Relaxed crystal structures

Mo3Pt3C (C2/m), relaxed in r2SCAN:
{"group": "C2/m", "cell": {"a": 4.909, "b": 8.461, "c": 28.167, "beta": 89.85}, "sites": [["Pt", "4i", 0.1642, 0, 0.0428], ["Pt", "8j", 0.1648, 0.3333, 0.0427], ["Mo", "4i", 0.4964, 0, 0.12], ["Mo", "8j", 0.4961, 0.3335, 0.1198], ["C", "4i", 0.159, 0, 0.1689], ["C", "8j", 0.1637, 0.3349, 0.1689], ["Mo", "4i", 0.4909, 0, 0.22], ["Mo", "8j", 0.4977, 0.3317, 0.2193], ["Mo", "4i", 0.8259, 0, 0.3027], ["Pt", "8j", 0.8257, 0.332, 0.2997], ["Mo", "4i", 0.5084, 0, 0.3789], ["Pt", "8j", 0.5051, 0.3367, 0.3812], ["Mo", "4i", 0.1541, 0, 0.4619], ["Pt", "8j", 0.1637, 0.3383, 0.4601]]}

Mo3CH3 (P3m1), relaxed in r2SCAN:
{"group": "P3m1", "cell": {"a": 2.969, "c": 7.767}, "sites": [["C", "1b", "1/3", "2/3", 0], ["Mo", "1a", 0, 0, 0.1786], ["H", "1c", "2/3", "1/3", 0.3283], ["Mo", "1b", "1/3", "2/3", 0.4706], ["H", "1a", 0, 0, 0.5701], ["H", "1b", "1/3", "2/3", 0.7104], ["Mo", "1a", 0, 0, 0.8234]]}

Mo3Pd3C (C2/m), relaxed in revTPSS:
{"group": "C2/m", "cell": {"a": 4.881, "b": 8.413, "c": 27.839, "beta": 93.07}, "sites": [["Pd", "4i", 0.1787, 0, 0.0416], ["Pd", "8j", 0.1781, 0.3332, 0.0415], ["Mo", "4i", 0.5337, 0, 0.1195], ["Mo", "8j", 0.5357, 0.3342, 0.1195], ["C", "4i", 0.2173, 0, 0.1712], ["C", "8j", 0.2171, 0.3335, 0.1689], ["Mo", "4i", 0.5679, 0, 0.2208], ["Mo", "8j", 0.5641, 0.3317, 0.2204], ["Mo", "4i", 0.2637, 0, 0.2979], ["Pd", "8j", 0.2623, 0.3359, 0.3006], ["Mo", "4i", 0.9495, 0, 0.383], ["Pd", "8j", 0.9541, 0.3345, 0.3807], ["Mo", "4i", 0.6637, 0, 0.4586], ["Pd", "8j", 0.6575, 0.335, 0.4605]]}
